Relaxed structures from a DFT study of SOCl2 adsorbed on amorphous HfO2 with 6.7 OH per nm²

They can include metastable forms and reference structures, such as a clean host or a free molecule. Learned potentials proposed many of the starting structures, and made any amorphous part.

A slab (Cl2H14Hf28O64S), relaxed in r2SCAN+rVV10 with the first 49 atoms held:
109
Lattice="11.0452 0 0 -0.3012 10.8186 0 0 0 34" pbc="T T F"
H 3.936 6.808 5
O 4.146 7.473 5.655
H 0.503 1.544 6.021
H 2.618 3.776 6.006
O 1.034 0.885 6.479
O 1.971 3.436 6.627
H 6.892 8.544 6.691
O 1.544 9.102 6.869
O 9.528 8.735 7.066
Hf 3.057 7.979 7.209
H 4.377 10.627 7.22
O 2.018 6.307 7.3
O 4.565 9.685 7.311
O 6.901 8.257 7.61
Hf -0.088 9.996 7.559
O 10.165 4.413 7.75
Hf 2.333 1.742 7.914
O 4.261 1.958 7.916
Hf 1.026 4.792 7.981
H 6.879 6.044 7.958
O 9.872 0.572 8.287
O 6.962 5.309 8.578
O 7.571 2.533 8.751
Hf 8.725 8.243 8.782
O 1.72 0.124 8.932
Hf 5.617 9.168 9.042
O 1.548 3.061 9.13
Hf 8.717 4.309 9.109
O 3.958 7.954 9.117
Hf 5.618 2.347 9.356
O 9.403 6.454 9.389
O 10.53 9.066 9.431
O 5.564 0.263 9.567
Hf 8.797 1.012 9.78
O 7.66 9.826 9.836
O 0.983 5.385 9.872
O 5.046 4.194 9.951
O 6.887 7.56 9.973
O 9.74 2.813 10.215
Hf 6.206 5.764 10.69
O 1.466 8.172 10.661
Hf 0.733 10.249 10.7
Hf -0.152 6.857 10.828
Hf 0.517 3.438 10.92
O 7.726 4.499 10.956
O 4.279 2.079 11.061
O 6.846 1.814 11.203
Hf 3.387 7.977 11.179
O 5.192 9.052 11.168
O 9.973 0.163 11.247
O 0.995 1.48 11.343
O 4.171 6.114 11.33
O 2.802 10.172 11.548
Hf 5.159 0.304 11.633
O 10.297 5.042 11.595
Hf 7.375 8.695 11.749
Hf 4.023 4.001 11.766
O 9.401 8.091 11.783
O 2.087 3.877 12.168
O 6.73 6.884 12.469
O 6.685 10.458 12.5
Hf 7.477 3.128 12.613
O 5.769 4.245 12.607
O 0.46 9.902 12.727
O 0.386 6.878 12.923
Hf 10.788 1.07 12.975
O 8.856 1.72 13.235
O -0.072 3.155 13.214
O 3.004 8.112 13.249
O 4.416 0.187 13.517
Hf 10.219 5.146 13.581
Hf 10.147 8.579 13.734
O 8.277 4.693 13.807
O 7.94 8.76 13.836
Hf 2.261 10.081 13.751
H 5.785 4.871 13.925
O 3.192 5.214 14.029
Hf 7.911 0.141 14.148
O 1.55 1.217 14.105
O 6.566 1.87 14.094
Hf 1.853 3.332 14.175
O 3.893 2.867 14.299
O 9.629 10.512 14.348
Hf 7.415 6.692 14.385
Hf 1.921 6.798 14.391
O 9.456 6.832 14.614
O 0.74 5.048 14.821
O 5.87 5.315 14.842
O 0.977 8.636 14.88
Hf 4.928 1.336 15.091
O 3.16 10.656 15.701
O 6.237 10.713 15.707
Hf 4.183 4.684 15.817
O 6.652 7.635 15.972
H 6.144 9.792 16.015
O 2.362 3.577 16.249
O 2.95 6.47 16.181
H 2.66 10.652 16.524
S 0.28 0.069 16.638
Cl 10.163 1.897 16.638
O 5.059 2.82 16.605
H 6.064 7.135 16.559
H 1.676 4.087 16.694
H 3.138 6.924 17.006
Cl 9.511 9.608 17.36
H 5.503 2.819 17.453
O 4.907 5.547 17.494
O 1.249 0.205 17.699
H 5.617 5.208 18.042

A slab (Cl2H14Hf28O64S), relaxed in r2SCAN+rVV10 with the first 49 atoms held:
109
Lattice="11.0452 0 0 -0.3012 10.8186 0 0 0 34" pbc="T T F"
H 3.936 6.808 5
O 4.146 7.473 5.655
H 0.503 1.544 6.021
H 2.618 3.776 6.006
O 1.034 0.885 6.479
O 1.971 3.436 6.627
H 6.892 8.544 6.691
O 1.544 9.102 6.869
O 9.528 8.735 7.066
Hf 3.057 7.979 7.209
H 4.377 10.627 7.22
O 2.018 6.307 7.3
O 4.565 9.685 7.311
O 6.901 8.257 7.61
Hf -0.088 9.996 7.559
O 10.165 4.413 7.75
Hf 2.333 1.742 7.914
O 4.261 1.958 7.916
Hf 1.026 4.792 7.981
H 6.879 6.044 7.958
O 9.872 0.572 8.287
O 6.962 5.309 8.578
O 7.571 2.533 8.751
Hf 8.725 8.243 8.782
O 1.72 0.124 8.932
Hf 5.617 9.168 9.042
O 1.548 3.061 9.13
Hf 8.717 4.309 9.109
O 3.958 7.954 9.117
Hf 5.618 2.347 9.356
O 9.403 6.454 9.389
O 10.53 9.066 9.431
O 5.564 0.263 9.567
Hf 8.797 1.012 9.78
O 7.66 9.826 9.836
O 0.983 5.385 9.872
O 5.046 4.194 9.951
O 6.887 7.56 9.973
O 9.74 2.813 10.215
Hf 6.206 5.764 10.69
O 1.466 8.172 10.661
Hf 0.733 10.249 10.7
Hf -0.152 6.857 10.828
Hf 0.517 3.438 10.92
O 7.726 4.499 10.956
O 4.279 2.079 11.061
O 6.846 1.814 11.203
Hf 3.387 7.977 11.179
O 5.192 9.052 11.168
O 9.967 0.164 11.253
O 0.989 1.479 11.334
O 4.183 6.117 11.333
O 2.8 10.179 11.544
Hf 5.148 0.295 11.63
O 10.284 5.043 11.594
Hf 4.033 4.001 11.775
O 9.405 8.108 11.781
Hf 7.381 8.693 11.755
O 2.093 3.89 12.149
O 6.768 6.87 12.494
O 6.683 10.46 12.497
Hf 7.483 3.122 12.595
O 5.784 4.254 12.61
O 0.454 9.913 12.725
O 0.391 6.88 12.905
Hf 10.787 1.067 12.979
O 8.855 1.719 13.231
O -0.068 3.156 13.192
O 3.021 8.121 13.238
O 4.428 0.165 13.526
Hf 10.223 5.153 13.576
Hf 10.157 8.607 13.738
O 7.944 8.776 13.844
Hf 2.247 10.089 13.759
O 8.29 4.635 13.873
H 5.794 4.872 13.924
O 3.21 5.22 14.007
Hf 7.914 0.139 14.146
O 1.565 1.232 14.068
O 6.58 1.896 14.122
Hf 1.859 3.324 14.14
O 3.898 2.867 14.262
Hf 7.406 6.729 14.435
Hf 1.926 6.812 14.361
O 9.63 10.529 14.387
O 9.454 6.848 14.572
O 0.755 5.059 14.783
O 5.873 5.297 14.854
O 0.991 8.629 14.85
Hf 4.923 1.334 15.078
O 3.109 10.69 15.703
O 6.226 10.708 15.694
Hf 4.151 4.688 15.802
O 6.484 7.785 15.864
H 6.124 9.765 15.949
O 2.325 3.584 16.226
O 2.922 6.463 16.167
Cl 9.75 2.983 16.353
S 7.895 3.997 16.419
H 5.967 7.277 16.508
H 2.511 10.739 16.454
O 4.991 2.813 16.598
H 1.642 4.147 16.61
O 8.158 5.413 16.576
H 3.108 6.911 16.996
H 5.359 2.806 17.486
O 4.875 5.537 17.483
H 5.536 5.187 18.084
Cl 7.477 3.382 18.442

A slab (Cl2H14Hf28O64S), relaxed in r2SCAN+rVV10 with the first 49 atoms held:
109
Lattice="11.0452 0 0 -0.3012 10.8186 0 0 0 34" pbc="T T F"
H 3.936 6.808 5
O 4.146 7.473 5.655
H 0.503 1.544 6.021
H 2.618 3.776 6.006
O 1.034 0.885 6.479
O 1.971 3.436 6.627
H 6.892 8.544 6.691
O 1.544 9.102 6.869
O 9.528 8.735 7.066
Hf 3.057 7.979 7.209
H 4.377 10.627 7.22
O 2.018 6.307 7.3
O 4.565 9.685 7.311
O 6.901 8.257 7.61
Hf -0.088 9.996 7.559
O 10.165 4.413 7.75
Hf 2.333 1.742 7.914
O 4.261 1.958 7.916
Hf 1.026 4.792 7.981
H 6.879 6.044 7.958
O 9.872 0.572 8.287
O 6.962 5.309 8.578
O 7.571 2.533 8.751
Hf 8.725 8.243 8.782
O 1.72 0.124 8.932
Hf 5.617 9.168 9.042
O 1.548 3.061 9.13
Hf 8.717 4.309 9.109
O 3.958 7.954 9.117
Hf 5.618 2.347 9.356
O 9.403 6.454 9.389
O 10.53 9.066 9.431
O 5.564 0.263 9.567
Hf 8.797 1.012 9.78
O 7.66 9.826 9.836
O 0.983 5.385 9.872
O 5.046 4.194 9.951
O 6.887 7.56 9.973
O 9.74 2.813 10.215
Hf 6.206 5.764 10.69
O 1.466 8.172 10.661
Hf 0.733 10.249 10.7
Hf -0.152 6.857 10.828
Hf 0.517 3.438 10.92
O 7.726 4.499 10.956
O 4.279 2.079 11.061
O 6.846 1.814 11.203
Hf 3.387 7.977 11.179
O 5.192 9.052 11.168
O 9.969 0.162 11.248
O 0.983 1.483 11.342
O 4.176 6.113 11.329
O 2.793 10.173 11.54
Hf 5.166 0.299 11.632
O 10.297 5.037 11.603
Hf 4.03 4.002 11.78
O 9.401 8.092 11.793
Hf 7.378 8.709 11.759
O 2.086 3.882 12.161
O 6.737 6.887 12.474
O 6.687 10.466 12.529
Hf 7.486 3.124 12.594
O 5.784 4.252 12.607
O 0.447 9.899 12.723
O 0.393 6.872 12.915
Hf 10.782 1.058 12.983
O 8.851 1.713 13.224
O -0.076 3.15 13.242
O 3.029 8.115 13.238
O 4.411 0.155 13.512
Hf 10.236 5.146 13.588
Hf 10.156 8.587 13.747
Hf 2.238 10.077 13.749
O 8.29 4.667 13.823
H 5.829 4.836 13.934
O 7.943 8.759 13.853
O 3.234 5.213 14.002
O 1.569 1.223 14.065
O 6.562 1.893 14.123
Hf 7.928 0.147 14.197
Hf 1.866 3.312 14.15
O 3.906 2.861 14.252
Hf 7.421 6.692 14.38
Hf 1.944 6.803 14.366
O 9.64 10.51 14.375
O 9.46 6.827 14.616
O 0.786 5.059 14.795
O 5.917 5.266 14.862
O 0.998 8.613 14.854
Hf 4.903 1.306 15.063
O 6.145 10.642 15.657
O 3.088 10.674 15.699
Hf 4.19 4.669 15.784
H 6.037 9.708 15.919
O 6.617 7.628 15.952
O 8.628 1.633 16.16
O 2.366 3.563 16.234
O 2.972 6.449 16.163
H 2.472 10.727 16.434
S 8.079 2.931 16.5
H 6.051 7.114 16.547
O 5.038 2.778 16.596
H 1.696 4.122 16.643
Cl 9.728 4.176 16.774
H 3.165 6.898 16.99
H 5.176 2.74 17.545
O 4.904 5.487 17.495
H 5.615 5.111 18.019
Cl 7.559 2.801 18.554

A slab (Cl2H14Hf28O64S), relaxed in r2SCAN+rVV10 with the first 49 atoms held:
109
Lattice="11.0452 0 0 -0.3012 10.8186 0 0 0 34" pbc="T T F"
H 3.936 6.808 5
O 4.146 7.473 5.655
H 0.503 1.544 6.021
H 2.618 3.776 6.006
O 1.034 0.885 6.479
O 1.971 3.436 6.627
H 6.892 8.544 6.691
O 1.544 9.102 6.869
O 9.528 8.735 7.066
Hf 3.057 7.979 7.209
H 4.377 10.627 7.22
O 2.018 6.307 7.3
O 4.565 9.685 7.311
O 6.901 8.257 7.61
Hf -0.088 9.996 7.559
O 10.165 4.413 7.75
Hf 2.333 1.742 7.914
O 4.261 1.958 7.916
Hf 1.026 4.792 7.981
H 6.879 6.044 7.958
O 9.872 0.572 8.287
O 6.962 5.309 8.578
O 7.571 2.533 8.751
Hf 8.725 8.243 8.782
O 1.72 0.124 8.932
Hf 5.617 9.168 9.042
O 1.548 3.061 9.13
Hf 8.717 4.309 9.109
O 3.958 7.954 9.117
Hf 5.618 2.347 9.356
O 9.403 6.454 9.389
O 10.53 9.066 9.431
O 5.564 0.263 9.567
Hf 8.797 1.012 9.78
O 7.66 9.826 9.836
O 0.983 5.385 9.872
O 5.046 4.194 9.951
O 6.887 7.56 9.973
O 9.74 2.813 10.215
Hf 6.206 5.764 10.69
O 1.466 8.172 10.661
Hf 0.733 10.249 10.7
Hf -0.152 6.857 10.828
Hf 0.517 3.438 10.92
O 7.726 4.499 10.956
O 4.279 2.079 11.061
O 6.846 1.814 11.203
Hf 3.387 7.977 11.179
O 5.192 9.052 11.168
O 9.943 0.168 11.27
O 0.971 1.474 11.337
O 4.173 6.118 11.328
Hf 5.181 0.308 11.649
O 10.305 5.041 11.594
O 2.792 10.182 11.56
Hf 4.019 4.001 11.756
O 9.417 8.104 11.799
Hf 7.385 8.665 11.772
O 2.085 3.847 12.155
O 6.804 6.847 12.495
O 6.7 10.437 12.508
Hf 7.459 3.137 12.602
O 5.756 4.29 12.613
O 0.447 9.909 12.73
O 0.409 6.863 12.907
Hf 10.766 1.062 12.983
O 10.953 3.153 13.212
O 3.016 8.114 13.245
O 8.84 1.74 13.297
O 4.432 0.153 13.538
Hf 10.234 5.151 13.581
O 8.269 4.749 13.715
Hf 10.153 8.61 13.749
H 5.672 5.123 13.804
Hf 2.251 10.1 13.756
O 7.936 8.73 13.876
O 6.482 1.854 13.953
O 3.16 5.207 13.961
O 1.549 1.23 14.064
Hf 1.818 3.316 14.144
Hf 7.903 0.139 14.162
O 3.873 2.901 14.271
Hf 1.908 6.827 14.367
O 9.613 10.522 14.383
Hf 7.505 6.619 14.455
O 9.529 6.843 14.609
O 5.724 5.567 14.739
O 0.757 5.034 14.82
O 0.999 8.63 14.863
Hf 4.928 1.366 15.08
Hf 4.157 4.656 15.651
O 3.102 10.755 15.709
O 6.584 0.129 15.768
O 3.049 6.467 16.13
O 2.412 3.534 16.229
O 6.918 7.773 16.185
O 5.346 2.992 16.41
H 2.508 10.8 16.464
H 6.269 3.273 16.561
H 6.437 10.422 16.58
H 1.751 4.008 16.746
Cl 7.939 4.981 16.701
H 3.06 6.913 16.98
S 7.248 7.554 17.65
O 4.657 5.149 17.758
H 5.151 5.992 17.994
H 5.174 4.429 18.139
Cl 7.46 9.757 18.268
O 6.015 7.22 18.373
